Relaxed crystal structures

K4MgBi2 (R-3m), relaxed in r2SCAN:
{"group": "R-3m", "cell": {"a": 6.203, "c": 30.101}, "sites": [["Mg", "3a", 0, 0, 0], ["Bi", "6c", 0, 0, 0.0901], ["K", "6c", 0, 0, 0.209], ["K", "6c", 0, 0, 0.393]]}

CsMgBi (P213), relaxed in r2SCAN:
{"group": "P2_13", "cell": {"a": 7.986}, "sites": [["Cs", "4a", 0.1375, 0.1375, 0.1375], ["Bi", "4a", 0.4256, 0.4256, 0.4256], ["Mg", "4a", 0.8589, 0.8589, 0.8589]]}

Cs4MgBi2 (P21/c), relaxed in r2SCAN:
{"group": "P2_1/n", "cell": {"a": 10.579, "b": 10.928, "c": 7.477, "beta": 119.32}, "sites": [["Mg", "2a", 0, 0, 0], ["Bi", "4e", 0.2436, 0.9557, 0.9721], ["Cs", "4e", 0.0248, 0.7694, 0.4221], ["Cs", "4e", 0.3468, 0.1006, 0.5399]]}

Cs4MgBi2 (Pbca), relaxed in r2SCAN:
{"group": "Pbca", "cell": {"a": 14.317, "b": 11.043, "c": 9.507}, "sites": [["Mg", "4a", 0, 0, 0], ["Bi", "8c", 0.1358, 0.0512, 0.1914], ["Cs", "8c", 0.1924, 0.7535, 0.4106], ["Cs", "8c", 0.1008, 0.4031, 0.1268]]}

Cs4MgBi2 (I4/mcm), relaxed in r2SCAN:
{"group": "I4/mcm", "cell": {"a": 14.405, "c": 6.778}, "sites": [["Cs", "16k", 0.0904, 0.226, 0], ["Mg", "4b", 0, 0.5, 0.25], ["Bi", "8h", 0.1283, 0.6283, 0]]}

Tl3BiO3 (P213), relaxed in r2SCAN:
{"group": "P2_13", "cell": {"a": 8.805}, "sites": [["Bi", "4a", 0.2571, 0.2571, 0.2571], ["Tl", "4a", 0.0377, 0.0377, 0.0377], ["Tl", "4a", 0.5209, 0.5209, 0.5209], ["Tl", "4a", 0.7467, 0.7467, 0.7467], ["O", "12b", 0.0269, 0.293, 0.2262]]}
